Relaxed surfaces of KO7AgLi2P2 (C2221)

Miller indices refer to the conventional cell with roughly a = 9.8 Å, b = 5.1 Å, c = 13.2 Å. A slab's termination, or an adsorbate's site, needn't be the most stable one. Unless it was free, the lattice is the bulk crystal's, which may come from another functional.

A (110) slab (6 Ag, 6 K, 12 Li, 42 O and 12 P atoms), relaxed in r2SCAN+rVV10:
78
Lattice="5.4498 0 0 0 13.3366 0 0 0 29.5826" pbc="T T F"
K 1.651 0.764 8.413
Ag 0.931 10.293 8.39
O 5.213 12.085 8.415
O 3.924 2.21 9.03
O 1.685 8.434 9.091
Li 3.46 9.004 9.638
Li 3.419 3.978 9.705
O 3.327 10.897 9.699
P 4.493 11.885 9.762
O 3.748 13.275 10.075
O 4.811 5.052 10.237
P 4.327 1.472 10.284
P 1.004 8.08 10.432
O 4.951 8.253 10.447
O 0.351 1.341 10.58
O 1.737 4.109 10.568
O 1.388 6.541 10.615
O 0.028 11.572 10.886
P 0.671 5.107 10.971
Li 1.866 10.913 11.14
O 3.522 1.92 11.504
Li 1.664 2.396 11.538
O 1.72 8.846 11.557
K 3.534 6.583 12.217
Ag 4.496 9.915 12.376
O 0.467 5.147 12.489
O 2.831 11.483 12.667
K 4.79 -0.001 12.992
Ag 4.312 3.411 12.991
O 1.461 2.467 13.492
Li 1.408 8.962 13.554
O 5.109 8.178 13.775
O 1.806 0.052 13.851
Li 1.32 4.371 13.985
P 2.205 11.819 14.013
O 0.905 11.051 14.216
O 3.076 5.053 14.418
P 2.011 1.517 14.543
O 2.773 8.336 14.743
O 3.493 1.667 14.839
P 4.255 8.185 15.04
O 3.189 11.722 15.165
O 5.361 4.383 15.366
P 4.061 5.151 15.569
Li 4.946 11.039 15.598
O 4.459 6.72 15.732
O 1.157 1.509 15.808
Li 4.858 2.294 16.028
O 4.805 9.135 16.091
K 1.476 6.667 16.59
Ag 1.953 10.079 16.591
O 3.435 4.814 16.915
O 0.349 11.815 17.094
Ag 1.769 3.247 17.206
K 2.732 13.252 17.366
O 4.546 2.177 18.026
Li 4.602 9.064 18.045
O 2.743 8.589 18.079
Li 4.4 4.245 18.442
P 0.146 11.775 18.611
O 0.788 4.904 18.697
O 0.465 8.009 19.003
O 4.529 10.777 19.015
O 4.878 13.21 18.968
O 1.315 1.585 19.136
P 5.261 1.412 19.15
P 1.939 8.14 19.299
O 1.454 11.721 19.345
O 2.518 6.606 19.508
P 1.773 5.216 19.821
Li 2.805 2.336 19.945
O 2.939 4.229 19.884
Li 2.847 10.646 19.877
O 4.581 1.765 20.491
O 2.342 8.878 20.553
Ag 5.335 3.625 21.193
O 1.053 5.416 21.168
K 4.615 7.432 21.17

A (001) slab (4 Ag, 4 K, 8 Li, 28 O and 8 P atoms), relaxed in r2SCAN+rVV10 with the first 22 atoms held:
52
Lattice="5.0252 0 0 0 9.672 0 0 0 28.8966" pbc="T T F"
P 2.762 3.774 12.637
P 0.25 8.61 12.637
O 4.769 0.363 12.744
O 2.256 5.199 12.744
O 4.269 3.652 12.818
O 1.757 8.488 12.818
Li 0.16 2.098 13.501
O 2.012 2.759 13.488
Li 2.673 6.934 13.501
O 4.525 7.595 13.488
Ag 2.876 0 14.448
Ag 0.363 4.836 14.448
O 4.525 2.077 15.408
Li 2.673 2.738 15.395
O 2.012 6.913 15.408
Li 0.16 7.574 15.395
O 1.757 1.184 16.079
O 4.269 6.02 16.079
O 2.256 4.473 16.153
O 4.769 9.309 16.153
P 0.25 1.062 16.26
P 2.762 5.898 16.26
Ag 2.87 0.239 8.357
O 4.172 8.136 8.713
Li 2.998 6.634 8.866
Li 0.199 2.039 9.023
O 1.218 3.526 8.98
O 3.435 2.334 9.101
O 3.315 4.887 9.413
O 1.492 7.503 9.382
O 0.745 0.266 9.485
P 2.615 3.56 9.527
P 0.356 8.457 9.583
K 0.367 5.403 10.893
O 2.39 3.28 11.142
O 4.859 8.179 11.108
K 2.694 0.718 11.322
K 0.181 4.118 17.575
O 4.903 1.556 17.755
O 2.346 6.329 17.788
K 2.879 9.105 18.003
P 2.868 6.051 19.314
P 0.102 1.276 19.369
O 3.258 4.57 19.411
O 4.004 7.005 19.514
O 0.802 9.621 19.483
O 0.922 2.502 19.796
O 3.731 1.31 19.916
Li 2.711 2.797 19.874
Li 0.486 7.874 20.03
O 1.66 6.372 20.184
Ag 0.357 4.597 20.539

A (010) slab (10 Ag, 10 K, 20 Li, 70 O and 20 P atoms), relaxed in r2SCAN+rVV10:
130
Lattice="9.672 0 0 0 13.3366 0 0 0 31.3623" pbc="T T F"
Ag 0 3.334 8.57
O 1.064 1.57 8.955
O 8.608 5.098 8.955
O 7.669 9.026 10.287
O 2.003 10.979 10.287
P 1.12 1.495 10.474
P 8.552 5.174 10.474
K 5.481 7.358 10.541
K 4.191 12.646 10.541
O 0.398 8.111 10.704
O 9.274 11.894 10.704
O 1.686 0.034 10.841
Ag 4.836 3.334 10.842
O 7.986 6.634 10.841
Li 7.721 2.338 11.011
Li 1.951 4.33 11.011
Li 1.839 9.227 10.973
Li 7.833 10.777 10.973
O 2.187 2.435 11.07
O 7.485 4.234 11.07
P 8.613 8.142 11.065
P 1.059 11.863 11.065
O 9.438 1.67 11.158
O 0.234 4.999 11.158
O 5.942 1.482 11.33
O 3.73 5.186 11.33
O 8.427 8.355 12.581
O 2.859 9.018 12.603
O 6.812 10.986 12.603
O 1.245 11.65 12.581
P 5.889 1.461 12.88
Li 2.75 2.306 12.945
Li 6.922 4.362 12.945
P 3.783 5.207 12.88
Ag 0 3.334 12.979
O 5.248 8.211 13.068
O 4.424 11.794 13.068
K 0.696 6.722 13.242
K 8.976 13.282 13.242
O 6.399 0.005 13.294
O 3.273 6.663 13.294
O 4.495 1.675 13.427
O 5.177 4.993 13.427
Li 6.9 9.088 13.397
Li 2.772 10.917 13.397
O 6.959 2.385 13.454
O 2.713 4.283 13.454
P 3.798 8.206 13.472
Ag 0 10.002 13.538
P 5.874 11.799 13.472
O 1.24 1.653 13.874
O 8.432 5.016 13.874
O 3.576 8.44 14.963
O 6.096 11.565 14.963
Ag 4.836 3.334 15.29
O 7.573 9.067 15.253
O 2.099 10.938 15.253
P 1.096 1.516 15.385
Li 7.606 2.404 15.417
Li 2.066 4.264 15.417
P 8.576 5.153 15.385
O 0.342 8.308 15.508
O 9.33 11.697 15.508
O 1.588 0 15.681
K 4.167 0 15.681
K 5.505 6.668 15.681
O 8.084 6.668 15.681
O 9.33 1.639 15.854
O 0.342 5.029 15.854
Li 2.066 9.072 15.946
Li 7.606 10.932 15.946
P 8.576 8.184 15.977
P 1.096 11.821 15.977
O 2.099 2.399 16.109
O 7.573 4.269 16.109
Ag 4.836 10.002 16.072
O 6.096 1.771 16.4
O 3.576 4.897 16.4
O 8.432 8.321 17.488
O 1.24 11.684 17.488
Ag 0 3.334 17.824
P 5.874 1.538 17.89
P 3.798 5.13 17.89
O 5.177 8.343 17.935
O 2.713 9.054 17.909
O 6.959 10.951 17.909
O 4.495 11.662 17.935
Li 2.772 2.419 17.965
Li 6.9 4.249 17.965
K 8.976 0.054 18.12
K 0.696 6.614 18.12
O 3.273 6.673 18.068
O 6.399 13.332 18.068
O 4.424 1.543 18.294
O 5.248 5.125 18.294
Li 6.922 8.974 18.417
Ag 0 10.002 18.384
Li 2.75 11.031 18.417
P 3.783 8.13 18.483
P 5.889 11.875 18.483
O 1.245 1.686 18.781
O 6.812 2.35 18.759
O 2.859 4.318 18.759
O 8.427 4.982 18.781
O 3.73 8.15 20.033
O 5.942 11.855 20.033
O 0.234 8.338 20.204
O 9.438 11.667 20.204
P 1.059 1.474 20.297
P 8.613 5.194 20.297
O 7.485 9.103 20.293
O 2.187 10.902 20.293
Li 7.833 2.559 20.389
Li 1.839 4.109 20.389
Li 1.951 9.006 20.352
Li 7.721 10.999 20.352
O 7.986 6.702 20.522
Ag 4.836 10.002 20.521
O 1.686 13.302 20.522
O 9.274 1.442 20.658
O 0.398 5.226 20.658
K 4.191 0.69 20.821
K 5.481 5.978 20.821
P 8.552 8.163 20.888
P 1.12 11.842 20.888
O 2.003 2.358 21.076
O 7.669 4.311 21.076
O 8.608 8.238 22.407
O 1.064 11.767 22.407
Ag 0 10.002 22.793

A (001) slab (8 Ag, 8 K, 16 Li, 56 O and 16 P atoms), relaxed in r2SCAN+rVV10 with the first 62 atoms held:
104
Lattice="5.0252 0 0 0 9.672 0 0 0 42.2332" pbc="T T F"
Li 0.16 2.098 13.501
O 2.012 2.759 13.488
Li 2.673 6.934 13.501
O 4.525 7.595 13.488
Ag 2.876 0 14.448
Ag 0.363 4.836 14.448
O 4.525 2.077 15.408
Li 2.673 2.738 15.395
O 2.012 6.913 15.408
Li 0.16 7.574 15.395
O 1.757 1.184 16.079
O 4.269 6.02 16.079
O 2.256 4.473 16.153
O 4.769 9.309 16.153
P 0.25 1.062 16.26
P 2.762 5.898 16.26
O 0 1.56 17.782
K 0 4.134 17.782
O 2.513 6.396 17.782
K 2.513 8.97 17.782
P 4.775 1.062 19.305
P 2.263 5.898 19.305
O 2.769 4.473 19.412
O 0.257 9.309 19.412
O 3.268 1.184 19.486
O 0.756 6.02 19.486
O 0.5 2.077 20.157
Li 2.352 2.738 20.17
O 3.013 6.913 20.157
Li 4.865 7.574 20.17
Ag 2.149 0 21.117
Ag 4.662 4.836 21.117
Li 4.865 2.098 22.064
O 3.013 2.759 22.077
Li 2.352 6.934 22.064
O 0.5 7.595 22.077
O 0.756 3.652 22.747
O 3.268 8.488 22.747
O 0.257 0.363 22.821
O 2.769 5.199 22.821
P 2.263 3.774 22.928
P 4.775 8.61 22.928
K 2.513 0.702 24.451
O 2.513 3.276 24.451
K 0 5.538 24.451
O 0 8.112 24.451
P 2.762 3.774 25.973
P 0.25 8.61 25.973
O 4.769 0.363 26.081
O 2.256 5.199 26.081
O 4.269 3.652 26.154
O 1.757 8.488 26.154
Li 0.16 2.098 26.838
O 2.012 2.759 26.825
Li 2.673 6.934 26.838
O 4.525 7.595 26.825
Ag 2.876 0 27.785
Ag 0.363 4.836 27.785
O 4.525 2.077 28.745
Li 2.673 2.738 28.732
O 2.012 6.913 28.745
Li 0.16 7.574 28.732
Ag 2.816 0.391 8.394
O 4.116 8.278 8.706
O 1.231 3.632 8.892
Li 2.947 6.758 8.925
Li 0.194 2.159 9.082
O 3.438 2.453 9.193
O 1.407 7.59 9.431
O 0.714 0.37 9.54
P 2.577 3.674 9.549
O 3.278 5.006 9.509
P 0.289 8.568 9.603
K 0.367 5.51 10.952
O 2.204 3.39 11.141
O 4.718 8.306 11.111
K 2.747 0.804 11.382
P 2.733 3.788 12.617
P 0.233 8.608 12.626
O 4.247 3.609 12.654
O 1.741 8.419 12.662
O 4.844 0.373 12.901
O 2.279 5.212 12.873
O 2.331 4.463 29.332
O 4.791 9.296 29.36
P 0.221 1.048 29.616
O 1.735 1.227 29.579
P 2.745 5.9 29.607
O 4.254 6.089 29.571
K 0.234 4.032 30.851
O 4.717 1.446 31.092
O 2.206 6.202 31.122
K 2.88 8.998 31.281
P 2.801 5.94 32.63
P 0.065 1.162 32.685
O 3.227 4.466 32.693
O 0.765 9.502 32.724
O 3.92 6.918 32.802
O 0.925 2.383 33.04
Li 2.707 2.677 33.152
O 3.743 1.204 33.341
Li 0.435 7.75 33.308
O 1.604 6.23 33.527
Ag 0.304 4.445 33.839

A (010) slab (14 Ag, 14 K, 28 Li, 98 O and 28 P atoms), relaxed in r2SCAN+rVV10 with the first 74 atoms held:
182
Lattice="9.672 0 0 0 13.3366 0 0 0 36.3875" pbc="T T F"
O 7.595 9.042 15.181
O 2.077 10.962 15.181
Ag 4.836 3.334 15.318
P 1.062 1.523 15.431
P 8.61 5.146 15.431
O 0.363 8.298 15.424
O 9.309 11.707 15.424
Li 7.574 2.387 15.521
Li 2.098 4.281 15.521
O 1.56 0 15.681
K 4.134 0 15.681
K 5.538 6.668 15.681
O 8.112 6.668 15.681
Li 2.098 9.055 15.842
Li 7.574 10.95 15.842
O 9.309 1.63 15.938
O 0.363 5.038 15.938
P 8.61 8.191 15.931
P 1.062 11.814 15.931
Ag 4.836 10.002 16.044
O 2.077 2.374 16.182
O 7.595 4.294 16.182
O 6.02 1.704 16.437
O 3.652 4.965 16.437
O 8.488 8.372 17.438
O 1.184 11.633 17.438
O 2.759 9.042 17.693
O 6.913 10.962 17.693
Ag 0 3.334 17.83
P 5.898 1.523 17.944
P 3.774 5.146 17.944
O 5.199 8.298 17.937
O 4.473 11.707 17.937
Li 2.738 2.387 18.033
Li 6.934 4.281 18.033
O 6.396 0 18.194
K 8.97 0 18.194
K 0.702 6.668 18.194
O 3.276 6.668 18.194
P 3.774 8.191 18.444
Li 6.934 9.055 18.354
Li 2.738 10.95 18.354
P 5.898 11.814 18.444
O 4.473 1.63 18.45
O 5.199 5.038 18.45
Ag 0 10.002 18.557
O 6.913 2.374 18.694
O 2.759 4.294 18.694
O 1.184 1.704 18.95
O 8.488 4.965 18.95
O 3.652 8.372 19.95
O 6.02 11.633 19.95
O 7.595 9.042 20.206
O 2.077 10.962 20.206
Ag 4.836 3.334 20.343
O 0.363 8.298 20.45
O 9.309 11.707 20.45
P 1.062 1.523 20.456
Li 7.574 2.387 20.546
Li 2.098 4.281 20.546
P 8.61 5.146 20.456
O 1.56 0 20.706
K 4.134 0 20.706
K 5.538 6.668 20.706
O 8.112 6.668 20.706
Li 2.098 9.055 20.867
Li 7.574 10.95 20.867
O 9.309 1.63 20.963
O 0.363 5.038 20.963
P 8.61 8.191 20.956
P 1.062 11.814 20.956
Ag 4.836 10.002 21.07
O 2.077 2.374 21.207
O 7.595 4.294 21.207
Ag 0 3.334 8.548
O 1.102 1.597 8.936
O 8.57 5.071 8.936
O 7.673 9.022 10.226
O 1.999 10.983 10.226
P 1.128 1.499 10.456
P 8.544 5.169 10.456
K 5.481 7.339 10.476
K 4.191 12.666 10.476
O 0.401 8.105 10.646
O 9.271 11.899 10.646
O 1.687 0.035 10.805
O 7.985 6.633 10.805
Ag 4.836 3.334 10.858
Li 1.843 9.227 10.921
Li 7.829 10.778 10.921
Li 7.718 2.34 10.976
Li 1.954 4.328 10.976
P 8.617 8.144 11.011
P 1.055 11.861 11.011
O 9.435 1.666 11.119
O 2.18 2.433 11.086
O 7.492 4.235 11.086
O 0.237 5.002 11.119
O 5.955 1.513 11.348
O 3.717 5.155 11.348
O 8.432 8.364 12.525
O 2.877 9.004 12.538
O 6.795 11 12.538
O 1.24 11.641 12.525
P 5.889 1.473 12.899
Ag 0 3.334 12.933
P 3.783 5.195 12.899
Li 2.734 2.311 12.975
Li 6.938 4.357 12.975
O 5.264 8.182 12.979
O 4.408 11.823 12.979
K 0.69 6.717 13.198
K 8.982 13.288 13.198
O 6.4 0.01 13.277
O 3.272 6.658 13.277
Li 6.899 9.084 13.341
Li 2.773 10.92 13.341
O 4.49 1.677 13.439
O 5.182 4.992 13.439
P 3.821 8.198 13.407
P 5.851 11.807 13.407
O 6.947 2.389 13.506
O 2.725 4.279 13.506
Ag 0 10.002 13.492
O 1.2 1.695 13.926
O 8.472 4.974 13.926
O 3.623 8.456 14.894
O 6.049 11.548 14.894
O 6.049 1.788 21.494
O 3.623 4.88 21.494
O 8.472 8.363 22.462
O 1.2 11.642 22.462
Ag 0 3.334 22.896
O 5.182 8.345 22.948
O 2.725 9.057 22.882
O 6.947 10.947 22.882
O 4.49 11.66 22.948
P 5.851 1.53 22.98
Li 2.773 2.416 23.046
Li 6.899 4.252 23.046
P 3.821 5.139 22.98
O 3.272 6.678 23.111
O 6.4 13.326 23.111
K 8.982 0.049 23.19
K 0.69 6.619 23.19
O 4.408 1.514 23.409
O 5.264 5.155 23.409
Li 6.938 8.98 23.412
Li 2.734 11.025 23.412
P 3.783 8.142 23.488
Ag 0 10.002 23.454
P 5.889 11.863 23.488
O 6.795 2.336 23.85
O 2.877 4.332 23.85
O 1.24 1.696 23.863
O 8.432 4.973 23.863
O 3.717 8.182 25.04
O 5.955 11.823 25.04
O 0.237 8.335 25.268
O 7.492 9.102 25.302
O 2.18 10.903 25.302
O 9.435 11.67 25.268
P 1.055 1.476 25.377
P 8.617 5.192 25.377
Li 1.954 9.008 25.412
Li 7.718 10.997 25.412
Li 7.829 2.558 25.467
Li 1.843 4.11 25.467
Ag 4.836 10.002 25.53
O 7.985 6.704 25.582
O 1.687 13.301 25.582
O 9.271 1.437 25.741
O 0.401 5.231 25.741
K 4.191 0.671 25.912
K 5.481 5.998 25.912
P 8.544 8.168 25.932
P 1.128 11.837 25.932
O 1.999 2.354 26.162
O 7.673 4.314 26.162
O 8.57 8.265 27.451
O 1.102 11.739 27.451
Ag 0 10.002 27.84
